Relaxed crystal structures

CsLiMoO4 (F-43m), relaxed in r2SCAN:
{"group": "F-43m", "cell": {"a": 8.55}, "sites": [["Mo", "4a", 0, 0, 0], ["Li", "4c", 0.25, 0.25, 0.25], ["Cs", "4d", 0.75, 0.75, 0.75], ["O", "16e", 0.1192, 0.1192, 0.1192]]}

CsLiMoO4 (I-4), relaxed in r2SCAN:
{"group": "I-4", "cell": {"a": 5.988, "c": 8.489}, "sites": [["Mo", "2a", 0, 0, 0], ["Li", "2c", 0, 0.5, 0.25], ["Cs", "2d", 0, 0.5, 0.75], ["O", "8g", 0.0562, 0.2352, 0.1193]]}

RbLiMoO4 (R3c), relaxed in r2SCAN:
{"group": "R3c", "cell": {"a": 5.586, "c": 29.183}, "sites": [["Mo", "6a", 0, 0, 0], ["Li", "6a", 0, 0, 0.1254], ["Rb", "6a", 0, 0, 0.2452], ["O", "6a", 0, 0, 0.0606], ["O", "18b", 0.3192, 0.273, -0.0197]]}

RbLiMoO4 (I-4), relaxed in r2SCAN:
{"group": "I-4", "cell": {"a": 5.767, "c": 7.792}, "sites": [["Mo", "2a", 0, 0, 0], ["Li", "2c", 0, 0.5, 0.25], ["Rb", "2b", 0, 0, 0.5], ["O", "8g", 0.1041, 0.228, 0.1305]]}

LiTlMoO4 (Cm), relaxed in r2SCAN:
{"group": "Cm", "cell": {"a": 9.497, "b": 5.846, "c": 5.339, "beta": 122.35}, "sites": [["Li", "2a", 0, 0, 0], ["Tl", "2a", 0.2542, 0, 0.7334], ["Mo", "2a", 0.7519, 0, 0.2561], ["O", "2a", 0.7867, 0, 0.9636], ["O", "2a", 0.9468, 0, 0.5992], ["O", "4b", 0.138, 0.2522, 0.2313]]}

RbLiMoO4 (Cm), relaxed in r2SCAN:
{"group": "Cm", "cell": {"a": 9.725, "b": 5.904, "c": 5.481, "beta": 123.96}, "sites": [["Li", "2a", 0, 0, 0], ["Rb", "2a", 0.2711, 0, 0.7668], ["Mo", "2a", 0.7507, 0, 0.2489], ["O", "2a", 0.7965, 0, 0.979], ["O", "2a", 0.937, 0, 0.6024], ["O", "4b", 0.1325, 0.257, 0.2037]]}

Cs3Li5Mo4O16 (R3), relaxed in r2SCAN:
{"group": "R3", "cell": {"a": 11.232, "c": 14.82}, "sites": [["Cs", "9b", 0.0047, 0.5067, 0], ["Li", "3a", 0, 0, 0.2353], ["Li", "3a", 0, 0, 0.8813], ["Li", "9b", 0.1635, 0.3397, 0.5745], ["Mo", "3a", 0, 0, 0.4887], ["Mo", "9b", 0.0101, 0.5107, 0.489], ["O", "3a", 0, 0, 0.3692], ["O", "9b", 0.0067, 0.4973, 0.3704], ["O", "9b", 0.0118, 0.178, 0.8633], ["O", "9b", 0.0291, 0.1613, 0.5275], ["O", "9b", 0.0339, 0.6728, 0.5178], ["O", "9b", 0.1884, 0.0505, 0.2038]]}

Cs2Li4Mo3O12 (P1), relaxed in r2SCAN:
{"group": "P1", "cell": {"a": 9.594, "b": 9.583, "c": 5.89, "alpha": 74.63, "beta": 122.67, "gamma": 119.63}, "sites": [["Mo", "1a", 0, 0, 0], ["Mo", "1a", 0.3336, 0.6511, -0.0028], ["Mo", "1a", 0.6552, 0.3179, -0.0023], ["Li", "1a", 0.2403, -0.0094, 0.7429], ["Li", "1a", 0.575, 0.6478, 0.7373], ["Li", "1a", 0.9196, 0.3304, 0.7493], ["Li", "1a", 0.272, 0.3218, 0.8283], ["Cs", "1a", 0.4865, -0.0125, 0.4599], ["Cs", "1a", 0.8167, 0.6614, 0.4387], ["O", "1a", 0.1146, -0.0168, 0.3548], ["O", "1a", 0.4515, 0.6538, 0.3527], ["O", "1a", 0.7845, 0.3295, 0.3524], ["O", "1a", 0.1666, 0.0906, 0.886], ["O", "1a", 0.4991, 0.7313, 0.8929], ["O", "1a", 0.7969, 0.3957, 0.8502], ["O", "1a", 0.8861, 0.1202, 0.8992], ["O", "1a", 0.2163, 0.7725, 0.8754], ["O", "1a", 0.5227, 0.4287, 0.8863], ["O", "1a", 0.8355, 0.806, 0.8631], ["O", "1a", 0.1827, 0.4498, 0.8722], ["O", "1a", 0.5018, 0.116, 0.9031]]}
